Relaxed structures from a DFT study of interstitial O near the interface of amorphous Al2O3 on amorphous InGaZnO4

They can include metastable forms and reference structures, such as a clean host or a free molecule. Learned potentials proposed many of the starting structures, and made any amorphous part.

A periodic cell (Al52Ga20In20O159Zn20), relaxed in r2SCAN:
271
Lattice="11 0 0 0 11 0 0 0 25.6374" pbc="T T T"
O 7.592 9.483 0.233
Ga 8.301 3.75 0.322
O 0.29 9.923 0.254
In 2.58 3.957 0.499
O 5.716 7.188 0.649
Zn 6.945 0.249 0.681
Zn 3.561 0.542 0.688
Ga 5.707 5.306 1.077
O 8.98 5.33 1.083
In 3.593 7.519 1.084
O 1.405 7.722 1.129
In 9.428 9.094 1.071
O 5.873 3.23 1.18
In 10.96 6.148 1.159
O 3.853 5.391 1.317
O 3.098 2.209 1.634
O 9.089 2.664 1.616
O 3.367 9.809 1.593
Zn 10.994 2.897 1.653
O 0.419 0.977 1.755
Zn 1.492 9.642 1.845
O 0.94 4.482 2.17
O 5.838 0.285 2.344
O 9.669 7.532 2.535
O 8.825 10.589 2.497
Ga 5.828 2.11 2.574
O 6.421 5.563 2.857
Zn 8.467 5.807 2.946
Ga 10.4 0.298 3.116
O 4.339 7.707 3.086
Ga 2.87 2.025 3.43
Zn 8.877 2.866 3.523
O 0.43 9.72 3.495
In 4.319 9.886 3.484
O 1.105 6.731 3.692
O 7.183 2.079 3.83
O 4.621 2.684 3.881
Zn 5.02 4.695 3.962
Ga 1.368 4.888 3.956
Ga 10.767 7.968 3.967
O 2.935 0.358 4.146
O 9.375 4.553 4.247
In 7.436 10.925 4.178
O 1.652 3.017 4.331
Zn 2.925 7.124 4.286
In 6.07 7.332 4.297
O 10.126 1.462 4.509
O 3.236 5.189 4.545
O 6.074 9.398 4.46
O 7.96 6.91 5.014
Zn 1.641 10.166 5.023
O 3.014 8.836 5.134
Ga 5.748 2.423 5.494
O 6.201 4.234 5.514
O 8.822 10.089 5.539
Zn 0.132 2.959 5.616
O 10.689 8.115 5.761
O 0.872 4.921 5.879
O 6.626 0.904 5.965
In 8.305 4.999 5.956
O 5.066 6.826 6.109
In 2.816 4.051 6.351
In 9.847 0.547 6.58
O 4.166 2.335 6.56
In 8.716 8.255 6.622
Zn 0.323 6.544 6.74
O 0.898 10.737 6.715
O 9.725 2.665 6.999
In 3.913 8.296 6.957
Zn 2.761 0.929 7.062
O 1.513 2.536 7.116
Zn 5.657 5.394 7.345
O 4.182 10.397 7.315
O 9.43 6.296 7.382
O 1.781 7.688 7.619
In 6.393 10.823 7.692
O 7.427 4.433 7.778
O 7.047 8.805 7.803
Ga 0.853 9.305 7.911
O 4.003 4.515 8.011
O 8.464 0.405 8.197
In 8.093 2.555 8.469
Ga 4.426 2.721 8.521
O 6.081 1.882 8.633
O 10.145 9.005 8.57
In 0.265 3.08 8.721
Zn 8.508 5.537 8.992
O 3.333 1.195 9.066
O 4.204 8.339 9.074
O 10.996 1.067 9.234
O 5.929 6.133 9.227
Ga 3.882 10.24 9.218
O 1.968 9.79 9.373
O 9.478 3.865 9.591
Zn 2.254 7.614 9.596
In 6.321 8.162 9.667
O 5.693 10.411 9.841
O 1.693 3.882 9.99
In 9.446 0.027 10.098
Zn 1.641 0.61 10.051
Ga 9.964 7.885 10.084
O 8.302 7.033 10.222
Ga 4.705 5.31 10.295
O 4.576 3.443 10.354
O 0.477 6.924 10.378
O 8.079 1.625 10.522
Zn 6.134 1.302 10.553
O 3.196 6.395 10.757
Ga 2.932 3.037 11.15
O 9.58 9.301 11.248
O 2.366 1.377 11.642
In 9.152 3.045 11.607
In 1.192 5.305 11.578
O 3.411 9.337 11.846
O 5.435 5.929 11.988
Zn 7.509 6.326 11.99
Ga 4.233 7.508 11.961
O 5.923 8.473 11.966
O 10.682 0.571 12.084
O 5.264 1.22 12.241
O 10.982 3.597 12.244
O 8.078 4.573 12.449
Zn 5.04 10.325 12.351
O 2.81 4.208 12.541
O 9.531 1.181 12.78
Ga 1.194 1.22 13.019
Ga 9.794 8.966 13.055
O 8.309 7.75 13.258
Ga 2.324 9.085 13.344
Zn 4.325 4.926 13.41
O 0.549 8.289 13.396
O 3.279 7.313 13.505
O 0.523 5.586 13.595
Ga 5.87 2.043 13.729
Ga 6.69 8.438 13.791
O 7.687 2.199 13.969
Al 0.036 3.95 14.039
O 5.812 3.859 14.021
O 1.657 10.736 13.956
Al 7.713 4.039 14.099
O 6.237 10.183 14.088
O 0.851 2.379 14.338
Al 0.634 6.961 14.598
O 9.526 9.975 14.561
In 9.253 1.099 14.916
O 9.427 3.793 14.852
O 7.455 5.562 15.062
O 3.134 9.181 15.14
O 5.738 7.588 15.237
Al 3.643 7.47 15.338
O 5.258 1.427 15.408
O 4.115 5.674 15.368
O 10.204 7.227 15.576
O 1.953 6.743 15.704
Al 1.992 10.399 15.712
Al 6.157 10.922 15.69
O 3.043 3.375 15.811
Al 5.816 5.677 15.84
O 0.658 4.234 16.022
Al 8.647 6.486 16.039
Al 9.84 8.968 15.997
Al 1.384 2.493 16.087
Al 2.432 5.03 16.076
O 7.798 0.273 16.282
O 2.235 0.987 16.337
Al 4.568 2.756 16.435
O 8.199 8.248 16.351
O 0.461 9.653 16.388
O 10.522 1.872 16.535
Al 9.821 3.592 16.676
O 5.734 4.089 16.796
O 5.517 9.731 16.812
Al 6.526 8.216 16.94
O 8.931 5.15 17.2
O 8.07 2.8 17.254
O 3.942 7.632 17.309
O 6.649 6.386 17.382
Al 7.277 4.32 17.631
O 2.716 10.142 17.695
Al 7.872 1.15 17.818
O 2.491 5.198 17.85
Al 4.176 9.28 17.858
O 4.268 1.947 17.962
O 1.528 2.588 18.07
Al 0.96 9.573 18.109
Al 2.613 1.052 18.17
Al 2.72 6.855 18.355
O 10.314 3.525 18.51
Al 10.868 1.792 18.643
O 1.368 7.936 18.578
O 10.196 9.098 18.627
O 6.454 0.531 18.669
Al 1.151 4.298 18.68
O 6.752 8.501 18.723
O 0.867 0.212 18.837
O 9.305 0.819 18.787
O 0.12 5.746 18.929
Al 9.454 5.046 19.238
Al 7.203 6.786 19.157
O 7.472 4.73 19.343
Al 10.69 7.439 19.308
O 8.939 6.829 19.353
Al 5.093 1.508 19.498
O 4.542 9.331 19.642
Al 9.467 10.309 19.689
Al 6.368 9.963 19.806
O 3.316 0.872 19.912
O 3.455 6.725 19.962
O 1.888 4.236 20.367
O 5.947 6.381 20.353
O 0.442 1.927 20.453
O 5.985 2.793 20.468
O 7.976 10.184 20.532
Al 0.969 0.21 20.73
Al 6.157 4.617 20.795
Al 4.843 7.753 20.752
O 5.549 0.342 20.901
O 2.045 9.752 20.858
O 9.771 4.703 20.966
O 0.098 7.475 21.036
Al 3.743 10.448 20.97
Al 2.953 5.469 21.085
O 10.432 10.398 21.114
Al 1.302 2.991 21.497
O 6.2 8.767 21.469
O 4.385 4.569 21.648
Al 6.598 1.647 21.83
Al 0.06 5.777 21.837
Al 1.656 8.175 21.791
O 3.615 8.263 22.011
O 1.831 6.285 22.176
Al 7.586 9.608 22.155
O 8.265 2.335 22.26
O 7.189 4.854 22.308
Al 8.867 4.186 22.405
O 1.005 0.487 22.545
O 2.703 2.457 22.515
O 0.45 3.98 22.652
O 3.86 10.924 22.78
Al 4.152 3.369 22.929
Al 10.609 10.255 22.893
O 6.987 0.099 23.02
O 9.062 9.08 23.005
O 5.615 2.391 23.138
O 9.793 5.936 23.116
Al 2.473 0.86 23.325
O 0.771 8.873 23.29
O 5.03 6.447 23.589
Al 4.156 7.92 23.638
Al 6.582 5.765 23.712
Al 9.287 7.465 23.776
Al 5.349 10.835 23.753
Al 8.71 1.723 23.882
O 10.005 0.535 24.205
O 9.317 3.538 24.21
O 7.586 7.169 24.196
Al 0.101 3.944 24.343
O 5.375 9.129 24.257
O 4.072 3.485 24.695
O 2.842 8.059 24.77
O 2.152 0.542 24.984
Al 5.722 2.65 25.03
Al 1.058 8.406 25.023
O 6.7 4.61 25.095
O 5.202 0.816 25.238
O 7.509 1.952 25.189
O 1.008 5.161 25.211
O 10.276 7.675 25.239
Al 6.575 8.229 25.209
O 0.588 2.586 25.356
Al 0.45 0.754 25.524

A periodic cell (Al52Ga20In20O159Zn20), relaxed in r2SCAN:
271
Lattice="11 0 0 0 11 0 0 0 25.6374" pbc="T T T"
O 7.595 9.478 0.235
Ga 8.314 3.765 0.318
O 0.305 9.92 0.255
In 2.588 3.948 0.49
Zn 6.953 0.253 0.656
Zn 3.575 0.535 0.683
O 5.725 7.184 0.682
Ga 5.708 5.295 1.091
O 8.971 5.343 1.11
In 3.586 7.499 1.101
O 1.4 7.716 1.145
In 9.436 9.089 1.066
O 5.866 3.226 1.179
In 10.955 6.145 1.169
O 3.853 5.376 1.323
O 3.09 2.203 1.627
O 9.111 2.667 1.594
Zn 0.013 2.893 1.643
O 3.383 9.794 1.579
O 0.439 0.975 1.754
Zn 1.506 9.642 1.848
O 0.938 4.48 2.189
O 5.854 0.287 2.329
O 8.855 10.591 2.477
Ga 5.848 2.113 2.579
O 9.686 7.543 2.556
O 6.4 5.531 2.886
Zn 8.465 5.824 2.978
Ga 10.422 0.294 3.115
O 4.287 7.676 3.114
Ga 2.857 2.008 3.42
Zn 8.888 2.862 3.498
O 0.458 9.724 3.515
In 4.326 9.86 3.472
O 7.207 2.076 3.822
O 1.109 6.725 3.754
O 4.609 2.665 3.874
Zn 4.988 4.671 3.981
Ga 1.365 4.871 3.969
Ga 10.789 7.984 3.984
O 2.936 0.329 4.099
In 7.423 10.905 4.109
O 9.37 4.536 4.255
In 6.038 7.289 4.305
O 1.658 2.989 4.367
Zn 2.919 7.12 4.38
O 6.101 9.341 4.372
O 10.132 1.455 4.508
O 3.215 5.168 4.585
O 7.949 6.869 4.99
Zn 1.676 10.18 5.046
O 3.051 8.85 5.207
Ga 5.654 2.379 5.51
O 8.802 10.071 5.493
Zn 0.102 2.931 5.644
O 6.143 4.178 5.564
O 6.439 0.791 5.834
O 10.709 8.131 5.794
O 0.834 4.867 5.883
In 8.292 4.969 5.955
O 5.042 6.789 6.136
In 2.748 3.984 6.364
In 9.795 0.526 6.549
O 4.059 2.253 6.565
In 8.688 8.237 6.586
Zn 0.312 6.499 6.721
O 0.857 10.712 6.737
O 9.706 2.612 7.027
In 3.968 8.293 7.029
Zn 2.681 0.854 7.176
O 1.456 2.457 7.191
Zn 5.622 5.297 7.338
O 9.435 6.281 7.348
O 4.126 10.38 7.456
O 1.808 7.623 7.609
O 6.918 8.773 7.632
In 6.316 10.834 7.622
O 7.462 4.463 7.792
Ga 0.774 9.195 7.82
O 3.94 4.454 8.016
O 8.349 0.433 8.117
O 6.034 1.944 8.525
In 8.063 2.578 8.497
Ga 4.341 2.668 8.501
O 10.065 8.93 8.506
In 0.225 2.938 8.822
Zn 8.668 5.483 9
O 3.291 1.111 9.221
O 5.854 6.016 9.216
O 4.322 8.385 9.193
O 1.871 9.672 9.334
Ga 3.777 10.183 9.383
O 10.747 1.004 9.535
In 6.443 7.971 9.526
O 9.482 3.805 9.639
Zn 2.184 7.554 9.582
O 5.806 10.711 9.841
O 1.694 3.816 9.989
Zn 1.423 0.375 10.144
Ga 9.986 7.909 10.098
In 9.011 10.928 10.084
O 8.335 7.008 10.204
Ga 4.65 5.229 10.339
O 0.443 6.862 10.348
O 6.961 9.908 10.339
O 4.55 3.331 10.366
Zn 5.977 1.678 10.608
O 7.933 1.707 10.57
O 3.168 6.384 10.737
Ga 2.855 2.892 11.16
O 9.795 9.374 11.256
In 1.219 5.274 11.57
O 2.058 1.328 11.652
In 9.184 2.895 11.722
O 3.387 9.439 11.726
Ga 4.209 7.495 11.947
O 5.407 5.889 11.974
Zn 7.499 6.3 11.999
O 5.798 8.444 12.167
O 5.171 1.232 12.295
O 10.956 3.681 12.269
O 8.097 4.555 12.406
Zn 5.075 10.321 12.427
O 2.874 4.169 12.463
O 10.055 1.078 12.745
Ga 0.876 1.264 13.041
Ga 9.791 8.941 13.06
O 8.292 7.765 13.203
Ga 2.3 9.172 13.261
Zn 4.342 4.853 13.421
O 0.551 8.3 13.356
O 3.208 7.412 13.465
O 0.671 5.604 13.622
Ga 5.918 2.023 13.739
O 7.77 2.197 13.802
Ga 6.692 8.455 13.832
O 1.508 10.762 13.905
O 5.861 3.836 14.027
Al 0.072 4.015 14.065
Al 7.736 4.07 14.065
O 6.309 10.234 14.121
O 0.988 2.518 14.329
Al 0.685 7.011 14.584
O 9.489 9.94 14.56
In 9.289 1.067 14.787
O 9.437 3.857 14.835
O 7.448 5.6 15.038
O 3.14 9.276 15.073
O 4.119 5.726 15.296
Al 3.64 7.544 15.301
O 5.736 7.628 15.271
O 5.328 1.465 15.435
O 10.222 7.246 15.533
Al 1.953 10.452 15.642
O 1.976 6.815 15.73
Al 6.207 10.951 15.724
O 3.074 3.427 15.829
Al 5.811 5.729 15.839
Al 8.676 6.491 16.004
Al 9.843 8.977 16.01
Al 1.409 2.537 16.077
O 0.669 4.286 16.066
Al 2.444 5.08 16.067
O 7.857 0.315 16.26
O 2.245 1.013 16.312
Al 4.593 2.792 16.435
O 8.21 8.238 16.354
O 0.468 9.674 16.369
O 10.524 1.896 16.457
Al 9.817 3.598 16.659
O 5.732 4.139 16.786
O 5.548 9.761 16.829
Al 6.538 8.228 16.956
O 8.068 2.843 17.236
O 8.938 5.178 17.188
O 3.952 7.679 17.288
O 6.643 6.401 17.397
Al 7.28 4.369 17.621
O 2.731 10.177 17.699
Al 7.912 1.19 17.795
O 2.52 5.234 17.842
Al 4.19 9.319 17.854
O 4.286 1.968 17.951
O 1.538 2.602 18.06
Al 0.98 9.6 18.087
Al 2.632 1.069 18.15
Al 2.736 6.894 18.337
O 10.321 3.536 18.495
Al 1.164 4.328 18.641
O 1.379 7.967 18.572
O 10.2 9.118 18.596
O 6.49 0.565 18.652
Al 10.893 1.816 18.657
O 6.776 8.52 18.732
O 0.877 0.229 18.835
O 9.33 0.85 18.782
O 0.129 5.768 18.906
Al 9.468 5.064 19.225
Al 7.22 6.803 19.165
O 7.484 4.756 19.34
Al 10.703 7.461 19.296
O 8.955 6.848 19.358
Al 5.12 1.536 19.482
O 4.562 9.357 19.639
Al 9.486 10.33 19.674
Al 6.391 9.991 19.796
O 3.334 0.902 19.9
O 3.471 6.755 19.947
O 1.895 4.258 20.344
O 5.963 6.405 20.364
O 0.459 1.938 20.457
O 6.002 2.817 20.464
O 7.997 10.207 20.527
Al 0.988 0.219 20.727
Al 4.856 7.778 20.75
Al 6.17 4.638 20.793
O 5.571 0.369 20.884
O 2.076 9.77 20.861
O 9.789 4.715 20.953
O 0.119 7.493 21.024
Al 3.765 10.487 20.953
Al 2.965 5.49 21.061
O 10.453 10.398 21.102
Al 1.32 3.016 21.482
O 6.21 8.794 21.47
O 4.393 4.59 21.639
Al 6.611 1.668 21.826
Al 0.072 5.795 21.824
Al 1.678 8.186 21.786
O 3.628 8.247 22.022
Al 7.603 9.626 22.147
O 1.842 6.29 22.165
O 8.282 2.347 22.26
O 7.205 4.866 22.308
Al 8.886 4.201 22.397
O 1.017 0.49 22.544
O 2.715 2.47 22.504
O 0.461 3.991 22.647
O 3.88 10.937 22.766
Al 4.163 3.387 22.92
Al 10.626 10.257 22.885
O 6.993 0.109 23.017
O 9.073 9.088 23.001
O 5.63 2.418 23.131
O 9.801 5.949 23.102
Al 2.489 0.869 23.316
O 0.785 8.874 23.291
O 5.041 6.437 23.625
Al 4.158 7.905 23.65
Al 6.597 5.763 23.72
Al 5.359 10.824 23.748
Al 9.292 7.473 23.772
Al 8.726 1.732 23.882
O 10.017 0.539 24.203
O 9.332 3.55 24.213
O 7.595 7.17 24.207
Al 0.117 3.942 24.338
O 5.373 9.122 24.268
O 4.078 3.489 24.688
O 2.842 8.037 24.781
O 2.169 0.539 24.975
Al 5.731 2.653 25.023
Al 1.064 8.4 25.025
O 6.714 4.609 25.104
O 5.21 0.819 25.225
O 7.518 1.956 25.183
O 1.007 5.158 25.224
O 10.281 7.673 25.239
Al 6.573 8.221 25.222
O 0.608 2.584 25.349
Al 0.467 0.75 25.518

A periodic cell (Al52Ga20In20O159Zn20, charge -2), relaxed in r2SCAN:
271
Lattice="11 0 0 0 11 0 0 0 25.6374" pbc="T T T"
O 7.581 9.478 0.2
O 0.305 9.911 0.205
Ga 8.307 3.776 0.318
In 2.565 3.954 0.476
Zn 6.972 0.257 0.696
Zn 3.58 0.564 0.721
O 5.709 7.168 0.653
In 9.424 9.086 1.034
Ga 5.684 5.285 1.097
O 8.932 5.364 1.099
In 3.571 7.505 1.103
O 1.383 7.713 1.125
O 5.839 3.235 1.171
In 10.93 6.144 1.193
O 3.829 5.385 1.282
O 3.048 2.232 1.642
O 9.123 2.688 1.576
Zn 0.025 2.887 1.641
O 3.364 9.793 1.562
O 0.415 0.962 1.701
Zn 1.486 9.646 1.83
O 0.935 4.486 2.179
O 5.789 0.32 2.301
O 8.799 10.613 2.389
O 9.65 7.552 2.529
Ga 5.83 2.141 2.594
O 6.369 5.532 2.878
Ga 10.377 0.281 3.047
Zn 8.425 5.84 2.999
O 4.256 7.671 3.106
Ga 2.817 2.068 3.449
Zn 8.906 2.883 3.501
O 0.418 9.727 3.473
In 4.271 9.877 3.476
O 1.078 6.748 3.704
O 7.235 2.058 3.768
O 4.585 2.699 3.874
O 2.869 0.36 4.045
Zn 4.987 4.698 4.045
Ga 1.344 4.902 3.974
Ga 10.739 7.991 3.971
In 7.363 10.922 4.083
O 9.379 4.576 4.222
In 6.007 7.296 4.323
O 6.078 9.335 4.275
O 10.149 1.458 4.41
O 1.596 3.035 4.388
Zn 2.879 7.15 4.379
O 3.196 5.204 4.588
O 7.898 6.846 5.013
Zn 1.62 10.236 5.042
O 3.013 8.904 5.156
O 8.74 10.076 5.424
Ga 5.571 2.416 5.553
O 6.18 4.166 5.553
Zn 0.028 3.071 5.69
O 6.241 0.761 5.751
O 10.62 8.162 5.753
O 0.828 4.981 5.892
In 8.29 4.894 5.981
O 4.986 6.856 6.145
In 9.72 0.602 6.396
In 2.701 4.139 6.455
O 3.967 2.4 6.569
In 8.62 8.266 6.621
O 9.372 2.734 6.677
O 0.777 10.797 6.699
Zn 0.278 6.613 6.771
In 3.906 8.399 7.016
Zn 2.571 1.024 7.22
O 1.306 2.568 7.205
O 9.403 6.287 7.316
O 3.965 10.549 7.397
Zn 5.683 5.556 7.481
O 1.777 7.747 7.583
O 6.786 8.868 7.602
In 6.213 10.906 7.622
O 7.396 4.541 7.872
Ga 0.775 9.324 7.87
O 8.321 0.482 7.984
O 4.01 4.612 8.007
O 6.034 1.947 8.431
In 8.054 2.592 8.422
Ga 4.402 2.83 8.495
O 10.093 8.941 8.489
Zn 8.748 5.459 8.995
In 0.373 2.793 9.059
O 4.14 8.489 9.117
O 3.268 1.457 9.242
O 5.947 6.303 9.349
O 1.864 9.861 9.339
Ga 3.696 10.429 9.309
O 9.527 3.65 9.531
O 10.721 0.921 9.615
Zn 2.272 7.686 9.623
In 6.283 8.378 9.678
O 1.824 3.883 9.945
O 5.479 10.627 9.909
In 8.982 10.825 9.915
Ga 9.921 8.002 10.185
O 4.715 3.439 10.343
O 8.108 9.068 10.326
Ga 4.816 5.319 10.413
O 0.587 7.034 10.405
Zn 5.95 1.531 10.527
O 7.901 1.595 10.529
O 8.812 6.565 10.482
Zn 0.951 10.86 10.711
O 3.273 6.403 10.772
Ga 2.948 2.772 11.009
O 10.431 9.568 11.335
In 1.341 5.331 11.505
O 1.948 1.293 11.602
In 9.173 2.824 11.62
O 3.289 9.384 11.827
Zn 7.652 6.226 11.975
Ga 4.223 7.504 12.011
O 5.795 8.538 12.025
O 10.937 3.752 12.082
O 5.485 5.932 12.106
Zn 4.994 10.378 12.212
O 5.097 1.296 12.275
O 2.918 4.048 12.385
O 8.073 4.41 12.417
O 10.125 1.224 12.86
Ga 9.909 8.976 13.016
Ga 0.971 1.324 13.134
O 8.359 7.83 13.151
Zn 4.334 4.794 13.381
Ga 2.29 9.124 13.361
O 3.252 7.355 13.534
O 0.595 8.255 13.521
Ga 5.886 2.013 13.734
O 0.759 5.53 13.666
Ga 6.724 8.497 13.709
Al 0.001 3.982 13.829
O 7.731 2.146 13.902
O 1.511 10.776 13.971
O 5.85 3.824 14.095
Al 7.752 4 14.085
O 6.303 10.246 14.057
O 1.037 2.662 14.355
O 9.528 9.934 14.535
Al 0.705 6.914 14.662
In 9.293 1.044 14.816
O 9.509 3.854 14.826
O 7.499 5.554 15.028
O 3.12 9.236 15.138
O 5.782 7.618 15.201
O 4.147 5.694 15.337
Al 3.678 7.508 15.327
O 5.309 1.429 15.436
O 10.231 7.173 15.586
Al 1.947 10.431 15.698
Al 6.215 10.924 15.67
Al 5.853 5.666 15.786
O 2.006 6.768 15.802
O 3.087 3.399 15.876
Al 9.862 8.933 15.953
Al 1.406 2.54 16.123
Al 2.521 5.058 16.133
Al 8.663 6.463 16.051
O 7.857 0.254 16.262
O 2.237 1.005 16.335
O 10.552 1.876 16.436
Al 4.611 2.755 16.448
O 0.724 4.269 16.446
O 8.237 8.231 16.353
O 0.452 9.65 16.41
Al 9.87 3.576 16.67
O 5.753 4.102 16.804
O 5.552 9.75 16.794
Al 6.544 8.216 16.902
O 8.082 2.78 17.213
O 8.939 5.12 17.201
O 6.684 6.39 17.344
O 4.001 7.671 17.3
Al 7.302 4.295 17.62
O 2.729 10.156 17.714
Al 7.92 1.134 17.788
Al 4.21 9.319 17.843
O 2.634 5.218 17.906
O 4.295 1.929 17.965
O 1.544 2.536 18.137
Al 0.971 9.567 18.124
Al 2.634 1.043 18.178
Al 2.774 6.891 18.341
O 10.281 3.475 18.538
Al 1.139 4.325 18.481
O 1.395 7.932 18.579
O 6.499 0.529 18.661
Al 10.901 1.792 18.726
O 6.774 8.502 18.699
O 10.219 9.08 18.659
O 9.338 0.809 18.787
O 0.871 0.19 18.881
O 0.108 5.743 18.86
Al 7.215 6.785 19.125
Al 9.467 5.023 19.224
O 7.474 4.713 19.331
Al 10.702 7.419 19.291
O 8.945 6.811 19.354
Al 5.125 1.494 19.493
O 4.574 9.339 19.634
Al 9.496 10.302 19.697
Al 6.401 9.96 19.788
O 3.346 0.861 19.92
O 3.475 6.769 19.968
O 1.848 4.271 20.308
O 5.962 6.381 20.328
O 0.442 1.897 20.516
O 6 2.786 20.463
O 7.999 10.177 20.532
Al 0.986 0.185 20.765
Al 6.165 4.614 20.768
Al 4.865 7.755 20.751
O 5.583 0.335 20.893
O 2.066 9.735 20.861
O 9.785 4.692 20.957
Al 2.95 5.465 21.023
O 0.124 7.444 21.017
Al 3.765 10.436 20.972
O 10.442 10.383 21.137
Al 1.322 3.032 21.453
O 6.226 8.755 21.465
O 4.382 4.563 21.603
Al 6.605 1.644 21.829
Al 0.086 5.759 21.823
Al 1.677 8.154 21.78
O 3.643 8.279 22.016
O 1.866 6.278 22.163
Al 7.597 9.609 22.154
O 8.27 2.332 22.258
O 7.192 4.854 22.291
Al 8.869 4.189 22.39
O 2.707 2.456 22.48
O 1.034 0.427 22.581
O 0.485 3.998 22.644
O 3.885 10.934 22.774
Al 4.154 3.375 22.902
Al 10.621 10.228 22.91
O 6.988 0.092 23.024
O 9.064 9.068 23.011
O 5.623 2.41 23.124
O 9.8 5.93 23.096
Al 2.499 0.87 23.325
O 0.769 8.823 23.28
O 5.03 6.425 23.572
Al 4.154 7.897 23.641
Al 6.581 5.748 23.706
Al 9.284 7.449 23.769
Al 5.356 10.818 23.767
Al 8.717 1.73 23.884
O 10.006 0.535 24.196
O 9.323 3.547 24.193
O 7.582 7.152 24.192
Al 0.104 3.954 24.328
O 5.367 9.108 24.259
O 4.06 3.482 24.668
O 2.838 8.022 24.768
O 2.188 0.562 24.987
Al 5.722 2.654 25.02
Al 1.056 8.371 25.017
O 6.695 4.592 25.081
O 5.203 0.824 25.226
O 7.511 1.957 25.184
O 0.977 5.173 25.22
O 10.264 7.658 25.233
Al 6.567 8.209 25.212
O 0.607 2.59 25.321
Al 0.471 0.751 25.493
